Relaxed structures from a DFT study of interstitial N in Ta2O5 (C2/c)

They can include metastable forms and reference structures, such as a clean host or a free molecule. Learned potentials proposed many of the starting structures, and made any amorphous part.

A periodic cell (NO50Ta20, net moment 1 μB), relaxed in DD-RSH-CAM:
71
Lattice="6.4114 -7.3006 0.0282 -7.7548 -2.4335 5.341 -5.068 -7.3006 -5.3974" pbc="T T T"
Ta -0.766 -13.441 -4.088
O -5.396 -6.78 -4.066
Ta -3.613 -6.098 -3.967
Ta -3.624 -10.99 -3.942
O -1.804 -14.947 -3.354
O -1.764 -10.064 -3.386
O 2.148 -11.926 -2.795
O -4.269 -9.529 -2.781
O -0.701 -12.437 -2.584
O -7.237 -9.99 -2.641
O -0.797 -7.558 -2.588
O -3.106 -11.854 -2.109
O 3.136 -9.413 -2.004
O -3.282 -6.986 -2.022
O -5.499 -11.858 -1.59
Ta -1.442 -10.959 -1.45
Ta -7.847 -8.536 -1.472
O 0.352 -10.271 -1.372
O -6.072 -7.87 -1.386
Ta -1.471 -6.093 -1.443
Ta -4.218 -13.382 -1.257
N -6.178 -12.868 -1.267
Ta 2.109 -10.936 -1.265
Ta -4.286 -8.515 -1.265
O 0.31 -5.44 -1.331
Ta 2.053 -6.153 -1.184
O -2.438 -14.284 -0.678
O -8.892 -11.856 -0.709
O -2.448 -9.409 -0.676
O -2.477 -4.551 -0.683
O 3.938 -6.992 -0.649
O -4.979 -5.119 -0.166
O -4.903 -14.897 -0.128
O -4.921 -9.918 -0.052
O 1.43 -7.606 -0.081
O 1.482 -2.698 -0.085
O -7.93 -14.387 0.096
O -1.461 -11.916 0.102
O -7.875 -9.504 0.061
O -1.475 -7.055 0.109
O -1.499 -2.189 0.101
O -10.358 -10.086 0.632
O -3.94 -12.498 0.66
O -3.962 -7.606 0.655
O 2.444 -5.231 0.68
O -3.981 -2.781 0.655
Ta -8.529 -10.976 1.218
Ta -2.142 -8.533 1.239
Ta -8.536 -6.094 1.227
Ta -2.143 -3.686 1.224
O -6.734 -11.619 1.292
O -6.761 -6.758 1.296
O -0.344 -4.312 1.268
Ta -4.961 -10.958 1.439
O -0.358 -9.19 1.378
Ta -4.994 -6.075 1.369
Ta 1.423 -8.564 1.489
O -3.131 -10.07 2.018
O -9.536 -7.634 1.981
O -3.161 -5.211 1.995
O -5.638 -9.523 2.594
O 0.799 -7.027 2.574
O -5.623 -4.627 2.567
O -2.204 -7.572 2.789
O -8.544 -5.119 2.764
O -4.738 -7.004 3.326
O -4.643 -2.112 3.348
Ta -2.797 -10.943 3.938
Ta -3.048 -6.197 3.935
O -1.015 -10.292 4.048
Ta -5.655 -3.653 4.119

A periodic cell (NO50Ta20, charge +2, atomic moments summing to 0.8 μB), relaxed in r2SCAN:
71
Lattice="6.4114 -7.3006 0.0282 -7.7548 -2.4335 5.341 -5.068 -7.3006 -5.3974" pbc="T T T"
Ta -0.772 -13.451 -4.179
Ta -3.558 -10.924 -3.969
O -5.385 -6.759 -4.047
Ta -3.532 -6.231 -4.034
O -1.745 -10.072 -3.381
O -1.807 -14.907 -3.345
N 0.859 -11.4 -3.322
O -4.265 -9.427 -2.864
O 1.9 -11.796 -2.834
O -0.692 -12.403 -2.579
O -0.835 -7.513 -2.584
O -7.165 -9.976 -2.537
O -3.231 -11.806 -1.99
O 3.103 -9.401 -1.981
O -3.343 -6.867 -2.04
Ta -1.453 -10.897 -1.398
Ta -7.872 -8.469 -1.441
O -6.09 -7.762 -1.375
Ta -1.478 -6.027 -1.431
O 0.303 -5.332 -1.354
O -6.105 -12.611 -1.331
Ta -4.328 -8.462 -1.294
Ta -4.335 -13.269 -1.186
O 0.356 -10.197 -1.232
Ta 2.078 -6.019 -1.233
Ta 2.154 -10.707 -0.879
O -2.482 -14.228 -0.671
O -8.87 -11.792 -0.732
O -2.443 -9.358 -0.71
O 3.933 -6.988 -0.657
O -2.492 -4.465 -0.661
O -4.951 -9.972 -0.178
O -4.964 -5.121 -0.209
O 1.464 -2.718 -0.169
O -4.982 -14.828 -0.115
O 1.424 -7.539 -0.108
O -7.938 -14.403 -0.022
O -7.875 -9.426 0.132
O -1.462 -7.002 0.122
O -1.461 -11.876 0.159
O -1.459 -2.171 0.166
O -10.368 -10.127 0.593
O -3.96 -7.637 0.644
O -3.966 -12.473 0.689
O 2.461 -5.21 0.703
O -3.971 -2.702 0.806
Ta -8.475 -10.958 1.213
Ta -2.113 -8.514 1.238
Ta -8.529 -6.089 1.222
O -6.708 -11.605 1.31
O -6.766 -6.809 1.292
Ta -2 -3.679 1.326
Ta -4.933 -10.873 1.429
O -0.348 -9.218 1.376
Ta -4.986 -6.109 1.361
O -0.268 -4.384 1.406
Ta 1.352 -8.364 1.542
O -3.123 -10.058 2.018
O -9.668 -7.582 1.977
O -3.135 -5.182 1.966
O -5.654 -4.581 2.446
O -5.655 -9.433 2.543
O 0.707 -6.933 2.598
O -2.107 -7.524 2.782
O -8.532 -5.132 2.804
O -4.659 -6.932 3.309
O -4.644 -2.052 3.373
Ta -2.806 -6.044 3.881
Ta -2.752 -10.944 3.952
Ta -5.624 -3.659 4.022
O -0.995 -10.232 4.061

A periodic cell (NO50Ta20, charge +2, atomic moments summing to 0.8 μB), relaxed in r2SCAN:
71
Lattice="6.4114 -7.3006 0.0282 -7.7548 -2.4335 5.341 -5.068 -7.3006 -5.3974" pbc="T T T"
O -5.422 -6.754 -4.06
Ta -0.865 -13.537 -4.048
Ta -3.606 -10.934 -3.968
Ta -3.621 -6.146 -3.894
O -1.773 -10.068 -3.37
O -1.801 -14.991 -3.334
O -4.288 -9.451 -2.868
O 2.191 -11.962 -2.699
O -0.769 -12.415 -2.593
O -7.183 -10.004 -2.568
O -0.758 -7.542 -2.511
O -3.284 -11.824 -2.034
O 3.144 -9.342 -1.989
O -3.262 -6.97 -2.012
O -6.09 -12.642 -1.482
Ta -1.415 -10.905 -1.439
Ta -7.852 -8.528 -1.418
O -6.087 -7.788 -1.385
Ta -1.407 -6.008 -1.429
Ta -4.279 -13.337 -1.31
O 0.346 -10.2 -1.346
Ta -4.309 -8.503 -1.28
O 0.368 -5.319 -1.323
Ta 2.134 -10.883 -1.218
Ta 2.144 -6.023 -1.245
O -2.519 -14.277 -0.704
O -8.828 -11.828 -0.727
O -2.457 -9.378 -0.698
O 4.022 -6.854 -0.661
O -2.416 -4.453 -0.687
O -4.969 -9.995 -0.173
O -4.997 -5.101 -0.169
O -5.046 -14.843 -0.126
O 1.502 -7.519 -0.104
O 1.464 -2.688 -0.149
O -7.647 -14.232 0.118
O -1.464 -11.907 0.112
O -1.442 -6.981 0.145
O -1.398 -2.025 0.136
O -7.849 -9.452 0.153
N -6.606 -13.828 0.61
O -10.359 -10.074 0.635
O -3.987 -12.502 0.666
O -3.972 -7.623 0.654
O 2.582 -5.154 0.679
O -3.936 -2.744 0.665
Ta -2.126 -8.475 1.215
Ta -8.589 -6.066 1.214
Ta -2.016 -3.5 1.157
Ta -8.546 -10.928 1.266
O -0.367 -9.25 1.303
O -6.817 -6.835 1.256
Ta -5.087 -6.123 1.339
O -0.308 -4.345 1.306
O -6.757 -11.606 1.356
Ta -4.977 -10.928 1.421
Ta 1.38 -8.553 1.429
O -3.108 -5.134 1.851
O -3.125 -10.041 1.985
O -9.543 -7.646 1.97
O -5.615 -9.412 2.527
O 0.769 -7.043 2.547
O -5.622 -4.617 2.51
O -2.121 -7.546 2.825
O -8.52 -5.106 2.788
O -4.584 -6.901 3.321
O -4.624 -2.092 3.34
Ta -2.818 -5.842 3.558
Ta -2.751 -10.847 3.855
O -0.977 -10.188 3.989
Ta -5.634 -3.635 4.071

A periodic cell (NO50Ta20, atomic moments summing to 0.8 μB), relaxed in r2SCAN:
71
Lattice="6.4114 -7.3006 0.0282 -7.7548 -2.4335 5.341 -5.068 -7.3006 -5.3974" pbc="T T T"
Ta -0.756 -13.453 -4.071
O -5.393 -6.849 -4.062
Ta -3.628 -11.004 -3.953
Ta -3.62 -6.11 -3.982
O -1.813 -14.962 -3.366
O -1.768 -10.085 -3.398
O 2.123 -11.908 -2.837
O -4.298 -9.519 -2.813
O -7.22 -10 -2.611
O -0.767 -7.576 -2.551
O -0.668 -12.454 -2.54
O -3.1 -11.852 -2.097
O 3.139 -9.399 -1.989
O -3.28 -6.967 -2.012
O -5.507 -11.785 -1.587
Ta -7.842 -8.524 -1.459
Ta -1.427 -10.949 -1.437
O 0.353 -10.202 -1.375
O -6.075 -7.803 -1.39
Ta -1.459 -6.085 -1.433
Ta -4.231 -13.366 -1.273
N -6.199 -12.833 -1.263
Ta 2.103 -10.93 -1.276
Ta -4.295 -8.498 -1.279
O 0.311 -5.371 -1.334
Ta 2.047 -6.14 -1.197
O -2.446 -14.268 -0.692
O -8.891 -11.842 -0.722
O -2.45 -9.395 -0.691
O 3.934 -6.976 -0.661
O -2.477 -4.536 -0.698
O -4.93 -14.914 -0.171
O -5.005 -5.136 -0.202
O -4.949 -9.915 -0.074
O 1.396 -7.62 -0.115
O 1.452 -2.715 -0.122
O -7.899 -14.376 0.141
O -1.431 -11.898 0.141
O -7.843 -9.488 0.101
O -1.443 -7.04 0.146
O -1.467 -2.176 0.139
O -10.352 -10.102 0.646
O -3.941 -12.51 0.666
O -3.954 -7.619 0.668
O 2.451 -5.247 0.693
O -3.979 -2.796 0.667
Ta -8.518 -10.99 1.227
Ta -2.132 -8.546 1.246
Ta -8.528 -6.104 1.236
Ta -2.135 -3.702 1.234
O -6.731 -11.688 1.283
O -6.762 -6.824 1.29
O -0.344 -4.381 1.271
Ta -4.967 -10.967 1.433
O -0.358 -9.259 1.376
Ta -5.003 -6.087 1.363
Ta 1.416 -8.575 1.477
O -3.131 -10.086 2.006
O -9.538 -7.651 1.966
O -3.161 -5.231 1.987
O 0.765 -7.008 2.538
O -5.652 -4.606 2.526
O -5.673 -9.509 2.56
O -2.177 -7.599 2.83
O -8.517 -5.135 2.799
O -4.748 -6.989 3.33
O -4.643 -2.095 3.364
Ta -2.786 -10.934 3.951
Ta -3.032 -6.202 3.95
O -1.013 -10.226 4.052
Ta -5.661 -3.646 4.107

A periodic cell (NO50Ta20, atomic moments summing to 0.8 μB), relaxed in r2SCAN:
71
Lattice="6.4114 -7.3006 0.0282 -7.7548 -2.4335 5.341 -5.068 -7.3006 -5.3974" pbc="T T T"
Ta -0.766 -13.393 -4.096
O -5.409 -6.812 -4.066
Ta -3.636 -10.933 -3.956
Ta -3.641 -6.096 -3.974
O -1.803 -14.933 -3.385
O -1.787 -10.076 -3.377
O 2.102 -11.901 -2.824
O -4.285 -9.461 -2.828
O -7.2 -9.985 -2.586
O -0.759 -7.539 -2.576
O -0.764 -12.438 -2.526
O -3.287 -11.824 -2.016
O 3.124 -9.396 -1.98
O -3.267 -6.939 -2.034
Ta -7.869 -8.471 -1.477
O -6.077 -7.781 -1.451
O -6.089 -12.643 -1.389
Ta -1.447 -10.923 -1.431
Ta -1.427 -6.068 -1.427
O 0.345 -5.321 -1.362
Ta -4.322 -13.37 -1.333
O 0.338 -10.236 -1.328
Ta -4.293 -8.456 -1.269
Ta 2.11 -10.938 -1.25
Ta 2.101 -6.031 -1.182
O -2.479 -14.229 -0.704
O -8.881 -11.828 -0.728
O -2.446 -9.383 -0.716
O -2.451 -4.527 -0.69
O 3.955 -6.925 -0.643
O -4.971 -14.862 -0.178
O -4.955 -5.18 -0.18
O -4.987 -9.928 -0.119
O 1.447 -7.555 -0.114
O 1.435 -2.695 -0.142
O -7.848 -14.323 0.128
O -7.892 -9.469 0.071
O -1.334 -7.037 0.122
O -1.45 -2.141 0.148
O -1.511 -11.859 0.155
O -4.079 -12.482 0.646
O -10.379 -10.077 0.642
O -3.766 -7.616 0.587
O 2.461 -5.197 0.721
O -3.956 -2.795 0.661
O -6.175 -7.676 1.089
Ta -8.547 -10.957 1.211
Ta -2.098 -8.531 1.248
Ta -8.777 -5.974 1.237
O -6.77 -11.656 1.305
O -0.32 -9.273 1.324
O -0.33 -4.368 1.344
Ta -2.105 -3.661 1.253
Ta -5.024 -10.902 1.44
Ta 1.435 -8.561 1.429
N -6.865 -6.627 1.417
Ta -4.897 -6.103 1.414
O -3.147 -10.056 1.995
O -9.57 -7.623 1.959
O -3.115 -5.21 1.996
O 0.737 -7.039 2.516
O -5.599 -4.562 2.522
O -5.66 -9.519 2.636
O -2.099 -7.566 2.818
O -8.57 -5.098 2.826
O -4.635 -2.063 3.348
O -4.609 -6.963 3.355
Ta -2.794 -10.884 3.965
O -1.017 -10.212 4.025
Ta -2.782 -6.069 3.95
Ta -5.643 -3.624 4.076
